Relaxed structures: amorphous Cu74Ti26

A learned potential made each cell by melting and quenching, and DFT then relaxed it at 0 K.

A cell of the glass, with its volume free (Cu74Ti26), relaxed in r2SCAN:
100
Lattice="10.9371 0 0 0 10.9371 0 0 0 10.9371" pbc="T T T"
Cu 5.869 8.953 0.143
Cu 0.514 0.565 0.212
Cu 5.205 2.209 0.208
Cu 10.633 9.118 0.209
Cu 4.406 6.825 0.304
Cu 10.242 4.285 0.38
Ti 8.15 7.975 0.497
Cu 1.792 5.366 0.638
Cu 1.37 2.94 0.7
Ti 2.957 0.953 0.89
Cu 3.86 4.137 0.935
Cu 9.878 2.033 1.246
Cu 1.54 7.745 1.217
Cu 3.576 9.119 1.156
Cu 6.449 6.228 1.509
Cu 5.245 10.914 1.484
Cu 6.358 3.778 1.678
Ti 7.467 1.361 1.924
Cu 9.207 5.924 1.881
Cu 7.497 9.8 1.984
Cu 1.367 10.021 1.963
Cu 9.894 10.657 2.138
Cu 3.311 6.451 2.395
Cu 8.535 3.705 2.477
Ti 10.296 8.108 2.609
Cu 10.89 3.757 2.709
Ti 4.401 2.288 2.849
Cu 0.889 6.011 2.791
Ti 5.432 8.387 2.784
Cu 2.356 3.813 2.867
Ti 1.146 1.386 3.025
Cu 4.753 4.853 3.143
Cu 7.914 7.546 3.112
Cu 3.443 10.858 3.304
Ti 2.44 8.413 3.609
Cu 9.545 1.538 3.708
Cu 6.126 0.01 3.771
Cu 6.636 2.679 3.984
Ti 7.042 5.347 4.146
Cu 0.275 9.983 4.178
Ti 8.54 9.991 4.275
Ti 9.99 5.495 4.399
Cu 4.502 6.774 4.712
Cu 8.816 3.409 4.883
Ti 2.297 5.29 4.897
Cu 0.385 3.038 5.02
Cu 0.617 7.271 5.01
Cu 4.475 9.458 5
Cu 2.761 2.447 5.068
Cu 6.651 7.918 5.075
Cu 4.71 3.995 5.374
Cu 9.133 7.715 5.352
Ti 5.065 1.329 5.621
Cu 7.839 1.155 5.659
Cu 10.39 0.612 5.837
Ti 2.225 10.848 5.761
Cu 2.715 8.064 6.046
Cu 6.585 10.094 6.162
Cu 6.864 3.299 6.386
Cu 8.562 5.28 6.531
Cu 0.329 9.093 6.495
Cu 6.189 5.737 6.635
Cu 0.09 4.732 6.743
Cu 3.839 5.819 6.91
Cu 8.889 9.802 6.899
Ti 5.019 7.994 7.081
Cu 0.958 2.032 7.201
Ti 9.319 2.707 7.206
Cu 2.415 3.94 7.312
Cu 7.632 7.661 7.281
Cu 4.47 10.434 7.307
Cu 3.447 1.696 7.549
Ti 1.556 6.569 7.628
Cu 9.994 6.951 7.566
Cu 6.073 1.346 8.024
Ti 4.965 3.747 8.006
Cu 2.37 9.54 8.01
Cu 8.359 0.745 8.425
Ti 10.822 10.839 8.375
Cu 7.34 4.441 8.495
Ti 6.707 9.577 8.697
Cu 9.69 4.753 8.875
Cu 0.453 8.43 8.901
Cu 9.043 8.67 9.142
Cu 1.939 0.993 9.234
Cu 1.18 4.614 9.401
Cu 3.594 5.437 9.359
Ti 6.349 6.799 9.377
Cu 4.186 8.492 9.385
Ti 10.666 2.433 9.612
Ti 4.281 0.109 9.7
Cu 3.17 2.979 9.79
Cu 2.23 7.251 9.975
Ti 7.863 2.763 10.368
Cu 5.706 4.549 10.393
Cu 1.992 9.723 10.39
Cu 6.651 0.468 10.451
Ti 10.537 6.647 10.515
Ti 8.993 0.02 10.703
Cu 8.076 5.387 10.707

A cell of the glass, with its volume free (Cu74Ti26), relaxed in r2SCAN:
100
Lattice="10.9267 0 0 0 10.9267 0 0 0 10.9267" pbc="T T T"
Cu 5.164 6.784 0.001
Ti 2.894 7.931 0.074
Cu 5.746 9.099 0.383
Cu 10.286 5.427 0.6
Cu 7.49 7.409 0.686
Cu 4.01 10.699 0.69
Cu 2.087 1.669 0.879
Cu 9.282 3.162 0.852
Cu 8.348 0.968 1.065
Cu 9.707 7.716 1.325
Ti 1.531 10.159 1.469
Cu 8.132 5.222 1.555
Cu 1.122 7.054 1.644
Cu 10.033 10.246 1.6
Cu 5.694 4.869 1.664
Cu 3.397 5.848 1.683
Cu 5.58 1.583 1.777
Cu 3.683 3.299 1.807
Cu 10.834 1.627 2.02
Ti 1.17 4.203 2.085
Cu 3.78 8.761 2.187
Cu 7.928 9.329 2.212
Cu 7.456 2.886 2.526
Ti 5.894 7.475 2.589
Cu 5.77 10.168 2.703
Cu 10.323 5.867 3.003
Ti 3.613 0.581 3.176
Cu 9.662 3.405 3.309
Cu 8.278 7.167 3.409
Ti 8.735 0.706 3.595
Ti 10.377 8.609 3.592
Cu 7.026 5.122 3.678
Cu 2.075 9.299 3.749
Cu 1.644 2.161 3.798
Ti 5.267 3.388 3.823
Cu 0.381 0.052 3.875
Ti 2.237 6.782 3.909
Cu 2.874 4.219 4.114
Cu 4.646 5.907 4.12
Cu 6.143 1.071 4.237
Cu 0.5 4.253 4.644
Ti 4.431 8.843 4.698
Ti 7.3 9.405 4.826
Cu 7.84 2.969 4.948
Cu 8.927 5.224 5.088
Cu 0.072 6.544 5.225
Cu 3.849 2.049 5.314
Cu 6.542 7.035 5.253
Cu 2.411 0.175 5.448
Ti 10.331 1.828 5.57
Cu 9.019 7.678 5.72
Cu 9.798 10.117 5.731
Cu 6.516 4.793 6.049
Ti 1.201 8.771 5.987
Cu 7.749 0.742 6.103
Cu 4.126 4.526 6.217
Ti 5.234 10.916 6.312
Cu 5.878 2.543 6.415
Cu 1.844 5.506 6.427
Ti 1.821 2.881 6.513
Ti 3.864 7.138 6.457
Cu 10.299 4.348 6.827
Cu 6.08 8.575 7.064
Cu 3.314 9.599 7.236
Cu 1.034 0.446 7.424
Cu 8.316 2.856 7.366
Ti 8.118 6.082 7.584
Cu 3.505 1.109 7.723
Ti 10.808 6.689 7.771
Cu 9.414 0.295 7.855
Cu 8.694 8.656 7.862
Cu 5.616 6.173 8.049
Cu 10.596 2.347 8.237
Cu 10.9 9.423 8.198
Cu 3.894 3.417 8.32
Cu 7.161 10.457 8.303
Cu 6.462 3.978 8.454
Cu 1.947 7.997 8.478
Cu 6.014 1.639 8.585
Cu 1.109 4.335 8.57
Ti 3.153 5.846 8.747
Cu 4.397 8.129 8.942
Cu 4.862 10.439 9.122
Cu 1.889 2.08 9.235
Cu 6.824 7.992 9.312
Ti 9.43 4.336 9.353
Cu 8.383 1.628 9.548
Ti 2.341 10.422 9.633
Cu 9.207 7.041 9.793
Cu 7.191 5.561 10.125
Cu 1.034 6.218 10.132
Ti 10.718 0.66 10.296
Cu 4.85 4.538 10.329
Ti 4.19 1.947 10.404
Ti 0.28 8.746 10.487
Ti 8.514 9.628 10.491
Cu 6.425 0.445 10.695
Cu 0.388 3.226 10.686
Cu 2.549 4.151 10.682
Ti 6.882 3.108 10.924

A cell of the glass, with its volume free (Cu74Ti26), relaxed in r2SCAN:
100
Lattice="10.9375 0 0 0 10.9375 0 0 0 10.9375" pbc="T T T"
Cu 5.037 2.778 0.009
Ti 10.719 4.316 0.253
Cu 7.561 7.027 0.308
Ti 7.615 2.447 0.399
Cu 2.794 3.744 0.353
Cu 5.238 7.595 0.38
Cu 9.251 8.838 0.357
Ti 6.658 9.729 0.448
Cu 4.033 9.925 0.486
Cu 0.894 8.635 0.629
Cu 3.249 1.242 0.774
Cu 10.072 2.103 1.217
Cu 3.086 7.772 1.217
Cu 5.693 0.908 1.437
Cu 10.113 6.729 1.414
Cu 8.543 0.187 1.459
Cu 1.111 0.375 1.523
Cu 8.362 4.928 1.549
Ti 1.536 5.805 1.728
Cu 4.264 5.508 1.853
Cu 6.254 3.952 2.055
Ti 1.505 2.739 2.285
Cu 4.108 2.969 2.35
Cu 7.911 8.563 2.33
Cu 10.441 9.713 2.271
Ti 6.51 6.584 2.807
Cu 8.272 2.373 2.874
Ti 5.012 9.022 2.855
Ti 2.205 9.503 2.851
Cu 3.987 0.514 3.095
Ti 10.258 4.201 3.11
Cu 7.041 10.81 3.237
Cu 0.42 7.742 3.272
Ti 10.35 1.051 3.514
Cu 3.013 7.06 3.488
Cu 6.036 2.166 3.632
Cu 2.694 4.476 3.573
Cu 9.063 6.567 3.582
Cu 1.864 0.855 4.205
Cu 5.048 4.71 4.153
Ti 9.125 9.286 4.29
Ti 7.486 4.324 4.441
Cu 0.967 5.8 4.46
Cu 0.657 9.763 4.857
Ti 3.898 2.446 5.002
Cu 6.552 9.118 5.005
Cu 5.585 0.402 5.135
Ti 0.978 3.119 5.112
Ti 4.88 7.183 5.096
Cu 9.296 2.693 5.285
Cu 8.176 0.446 5.38
Ti 3.483 10.036 5.433
Cu 2.051 7.82 5.538
Cu 9.875 5.138 5.572
Cu 10.489 7.589 5.596
Cu 3.165 5.411 5.679
Ti 7.718 6.726 5.734
Cu 10.707 0.762 6.109
Cu 6.699 2.44 6.119
Cu 2.205 1.139 6.639
Cu 8.395 9.036 6.61
Cu 0.984 5.143 6.84
Ti 5.652 4.969 6.882
Cu 2.831 3.479 7.12
Cu 6.161 8.043 7.229
Cu 3.713 8.202 7.239
Cu 4.656 1.588 7.258
Ti 8.34 4.22 7.27
Cu 1.382 9.739 7.331
Ti 6.476 10.699 7.43
Cu 8.657 1.604 7.5
Cu 0.061 2.914 7.505
Cu 9.499 6.972 7.621
Cu 1.033 7.368 7.725
Cu 2.971 5.96 8.046
Cu 9.634 10.432 8.019
Cu 3.581 10.502 8.203
Cu 0.642 0.848 8.508
Cu 7.346 6.179 8.595
Ti 6.523 2.754 8.75
Cu 10.399 4.979 8.659
Cu 5.046 6.755 8.934
Cu 4.275 4.158 9.024
Ti 7.99 8.63 9.107
Ti 3.053 1.908 9.175
Cu 1.662 4.203 9.214
Cu 10.891 8.794 9.313
Cu 5.305 9.153 9.266
Cu 9.611 2.437 9.574
Ti 2.822 8.294 9.589
Cu 7.858 0.402 9.657
Cu 5.316 0.609 9.773
Cu 8.359 4.531 9.998
Cu 9.564 6.729 10.022
Cu 0.992 6.51 10.129
Cu 1.93 10.596 10.194
Cu 3.36 5.94 10.531
Ti 10.303 0.066 10.585
Cu 1.012 2.091 10.602
Ti 5.993 5.096 10.692

A cell of the glass, with its volume free (Cu74Ti26), relaxed in r2SCAN:
100
Lattice="10.9399 0 0 0 10.9399 0 0 0 10.9399" pbc="T T T"
Cu 7.668 1.258 0.111
Cu 3.32 9.768 0.146
Cu 5.565 10.747 0.103
Cu 9.044 5.705 0.557
Ti 5.222 8.143 0.578
Cu 9.373 8.239 0.798
Cu 10.113 10.533 0.798
Cu 3.637 1.179 0.999
Cu 0.038 1.93 0.998
Cu 0.536 6.762 0.954
Cu 4.565 5.857 1.343
Cu 4.098 3.498 1.532
Cu 2.211 5.094 1.478
Cu 7.694 3.387 1.799
Ti 2.747 7.829 1.808
Ti 7.143 9.395 1.824
Cu 1.811 10.628 1.807
Cu 6.072 1.333 1.989
Ti 7.024 6.294 2.012
Ti 10.698 4.615 2.23
Ti 8.584 0.916 2.352
Cu 0.326 8.793 2.384
Ti 4.38 10.272 2.572
Cu 9.685 6.873 2.717
Ti 1.966 2.352 2.752
Cu 5.785 4.142 3.104
Cu 0.079 0.411 3.151
Ti 5.295 7.969 3.309
Cu 9.927 2.675 3.425
Cu 9.264 9.608 3.374
Cu 4.395 2.107 3.512
Cu 1.226 6.54 3.46
Ti 3.433 5.048 3.841
Cu 2.164 9.019 3.996
Ti 8.071 4.556 4.134
Cu 7.036 2.111 4.165
Ti 7.869 7.56 4.163
Ti 6.792 10.438 4.24
Cu 0.992 4.073 4.323
Cu 2.61 0.422 4.506
Cu 10.689 7.962 4.822
Cu 9.143 0.814 4.937
Cu 10.163 5.649 4.85
Cu 0.688 1.817 5.091
Ti 5.826 6.006 5.101
Cu 4.397 9.609 5.115
Cu 3.386 7.28 5.248
Cu 2.978 2.834 5.404
Cu 4.955 0.99 5.534
Ti 0.214 10.297 5.527
Ti 5.447 3.519 5.712
Cu 8.644 9.337 5.74
Cu 9.832 3.382 5.757
Cu 1.553 5.778 5.83
Cu 6.233 8.351 6.051
Cu 8.48 6.733 6.412
Cu 2.441 9.499 6.4
Cu 7.735 4.471 6.722
Ti 7.813 1.931 6.786
Cu 6.73 10.558 6.765
Cu 1.167 3.539 6.894
Ti 2.32 1.022 7.237
Cu 10.551 1.41 7.219
Ti 3.713 5.402 7.182
Cu 10.493 5.612 7.319
Cu 10.144 8.199 7.271
Cu 6.366 6.473 7.545
Cu 4.515 10.464 7.491
Ti 1.544 7.494 7.636
Cu 4.202 7.889 7.581
Cu 8.988 10.614 7.67
Cu 5.248 1.907 7.77
Cu 0.561 10.117 8.012
Cu 7.82 8.455 8.117
Cu 9.607 3.522 8.169
Cu 5.692 4.261 8.337
Cu 3.252 3.118 8.362
Cu 1.649 5.07 8.741
Cu 2.744 9.495 8.827
Cu 6.762 0.491 8.951
Cu 8.211 5.405 8.982
Cu 0.634 2.616 9.113
Cu 7.457 2.875 9.066
Cu 5.673 9.054 9.147
Cu 3.755 0.78 9.473
Cu 9.913 9.35 9.535
Cu 9.631 1.048 9.575
Cu 5.321 6.537 9.586
Ti 10.349 6.869 9.573
Cu 3.985 4.695 10.137
Ti 2.8 7.083 10.054
Ti 1.31 0.405 10.235
Cu 7.536 7.352 10.343
Cu 7.791 9.802 10.346
Ti 5.399 2.464 10.474
Cu 0.313 4.672 10.667
Cu 1.019 8.825 10.713
Ti 2.285 3.044 10.811
Ti 9.203 3.319 10.757
Cu 6.642 4.793 10.803

A cell of the glass, with its volume free (Cu74Ti26), relaxed in r2SCAN:
100
Lattice="10.9194 0 0 0 10.9194 0 0 0 10.9194" pbc="T T T"
Ti 1.936 1.78 0.042
Cu 8.775 2.05 0.296
Cu 1.257 4.473 0.254
Cu 10.495 9.39 0.274
Cu 3.643 10.519 0.314
Cu 9.531 4.503 0.401
Cu 1.933 8.36 0.4
Ti 10.773 6.826 0.521
Cu 8.12 10.456 0.653
Ti 6.734 3.442 0.944
Cu 3.6 4.054 0.857
Cu 5.325 5.663 0.991
Cu 4.256 7.988 1.08
Cu 5.842 0.798 1.397
Cu 10.803 2.688 1.422
Cu 1.502 10.522 1.408
Ti 6.771 7.753 1.562
Cu 2.138 6.29 1.679
Cu 3.511 1.368 2.024
Ti 10.1 0.275 2.088
Cu 8.813 6.303 2.093
Cu 9.162 8.726 2.257
Cu 0.04 5.013 2.378
Cu 7.847 1.521 2.564
Cu 8.842 3.859 2.603
Cu 4.436 10.038 2.606
Cu 0.625 8.448 2.658
Ti 2.129 3.711 2.827
Cu 6.859 9.897 2.765
Cu 6.816 5.365 2.926
Cu 1.162 1.459 3.088
Ti 4.953 3.233 3.163
Ti 4.17 5.812 3.158
Cu 3.013 8.106 3.216
Cu 2.102 10.314 3.748
Cu 5.475 7.928 3.831
Cu 5.923 0.923 3.989
Cu 10.304 6.617 3.965
Cu 9.776 2.12 4.054
Cu 1.726 6.129 4.13
Cu 8.657 10.54 4.13
Cu 7.395 3.215 4.331
Ti 7.886 7.798 4.284
Ti 3.436 1.388 4.559
Cu 0.057 4.35 4.836
Cu 10.138 8.715 4.896
Cu 8.575 5.288 5.026
Cu 4.13 9.636 4.978
Ti 0.012 0.167 5.176
Ti 3.266 4.31 5.244
Cu 1.59 8.483 5.222
Ti 5.958 5.32 5.263
Cu 6.489 9.864 5.342
Cu 1.315 2.312 5.433
Cu 5.496 2.765 5.717
Ti 3.717 7.143 5.701
Ti 7.86 1.217 5.92
Cu 6.294 7.632 6.279
Cu 5.005 0.548 6.441
Cu 9.98 2.632 6.517
Ti 0.455 6.591 6.515
Cu 8.568 9.697 6.571
Ti 2.434 10.456 6.69
Cu 7.528 3.693 6.835
Cu 8.89 7.277 6.823
Cu 3.444 2.393 6.967
Cu 1.074 4.02 7.13
Cu 0.116 9.198 7.116
Cu 9.597 4.874 7.259
Cu 4.885 4.501 7.416
Cu 2.73 5.662 7.509
Cu 4.772 9.277 7.462
Cu 10.284 0.481 7.596
Cu 2.198 8 7.851
Cu 6.729 10.868 8.002
Ti 1.425 1.605 8.15
Cu 4.705 6.872 8.063
Cu 5.872 2.425 8.249
Ti 7.109 5.912 8.154
Cu 8.495 1.744 8.442
Cu 7.092 8.476 8.366
Ti 3.915 0.685 8.873
Cu 0.877 5.654 9.033
Cu 10.774 7.932 9.106
Ti 8.99 9.999 9.148
Ti 2.902 3.645 9.197
Cu 9.404 5.966 9.319
Ti 10.568 3.285 9.359
Ti 1.452 10.075 9.443
Cu 7.891 3.792 9.458
Cu 3.737 8.757 9.568
Cu 5.41 4.561 9.785
Cu 6.838 1.23 10.121
Cu 5.791 7.246 10.12
Ti 3.185 6.258 10.213
Cu 10.565 0.819 10.269
Ti 5.966 9.77 10.347
Cu 8.45 7.999 10.549
Cu 4.628 2.193 10.74
Cu 7.54 5.747 10.907

A cell of the glass, with its volume free (Cu74Ti26), relaxed in r2SCAN:
100
Lattice="10.9176 0 0 0 10.9176 0 0 0 10.9176" pbc="T T T"
Cu 4.144 4.125 0.046
Cu 5.281 10.785 0.009
Cu 10.295 1.723 0.149
Cu 0.116 4.102 0.229
Cu 3.248 7.28 0.305
Cu 9.155 10.425 0.376
Cu 5.956 2.612 0.566
Ti 0.794 7.491 0.612
Ti 2.785 9.751 0.837
Cu 5.18 8.515 1.067
Cu 8.411 3.113 1.238
Ti 9.308 5.575 1.262
Cu 9.237 8.146 1.328
Ti 3.845 1.443 1.44
Cu 1.2 1.187 1.634
Cu 2.219 3.633 1.594
Cu 6.819 0.711 1.699
Cu 6.417 4.71 1.689
Cu 7.029 7.062 1.687
Ti 0.274 9.829 2.057
Cu 1.107 5.572 2.217
Ti 4.107 5.993 2.19
Ti 9.275 1.007 2.418
Cu 10.714 3.262 2.408
Cu 4.394 3.508 2.612
Ti 7.374 9.43 2.609
Cu 4.869 10.315 2.725
Cu 2.553 8.067 2.858
Cu 6.638 2.687 3.079
Cu 2.509 10.733 3.227
Cu 0.156 7.521 3.261
Cu 8.452 4.414 3.375
Cu 8.804 6.883 3.406
Cu 5.386 8.037 3.467
Ti 2.033 2.34 3.753
Ti 6.417 5.785 4.018
Cu 9.424 9.728 4.034
Cu 0.159 0.662 4.169
Cu 2.497 4.785 4.153
Cu 7.628 0.705 4.31
Cu 9.559 2.574 4.438
Ti 10.692 5.015 4.399
Ti 4.719 1.278 4.568
Cu 3.821 6.685 4.618
Cu 4.862 3.977 4.811
Cu 0.974 9.388 4.763
Cu 7.536 8.082 4.965
Cu 6.001 9.914 5.022
Ti 3.613 9.225 5.082
Ti 7.255 3.109 5.483
Cu 9.947 7.901 5.52
Cu 2.286 0.472 5.565
Ti 1.499 7.056 5.63
Cu 8.442 5.796 5.672
Cu 0.491 2.211 6.038
Cu 2.961 2.844 6.004
Cu 5.612 7.327 6.03
Cu 8.387 9.847 6.273
Cu 1.301 4.524 6.406
Cu 6.538 0.805 6.548
Ti 9.006 1.262 6.541
Cu 6.326 5.062 6.633
Ti 3.823 5.243 6.692
Cu 0.061 10.636 6.849
Cu 5.073 2.753 6.992
Ti 9.578 3.764 6.961
Cu 4.311 0.033 7.14
Cu 10.424 6.081 7.07
Cu 3.565 7.683 7.228
Cu 6.275 9.158 7.366
Cu 2.246 9.669 7.369
Ti 8.478 7.716 7.767
Cu 0.12 8.382 7.768
Ti 2.022 1.398 7.878
Cu 7.297 2.773 8.143
Cu 1.634 6.245 8.198
Cu 8.07 5.256 8.258
Cu 6.089 6.913 8.436
Cu 3.075 3.734 8.532
Cu 10.49 1.679 8.568
Cu 0.665 3.968 8.703
Cu 9.028 10.375 8.658
Cu 6.414 0.097 8.767
Cu 5.463 4.415 8.822
Cu 3.813 6.154 9.162
Ti 4.652 1.893 9.366
Cu 1.995 8.353 9.392
Ti 4.541 8.789 9.353
Cu 3.133 10.833 9.536
Cu 9.292 3.553 9.627
Cu 10.309 5.995 9.566
Cu 9.847 8.394 9.932
Ti 0.51 10.475 9.913
Cu 7.987 6.69 10.232
Ti 7.843 1.419 10.26
Ti 1.921 2.258 10.371
Cu 7.219 4.366 10.379
Ti 7.245 9.074 10.377
Cu 2.011 5.28 10.517
Cu 5.583 6.316 10.799
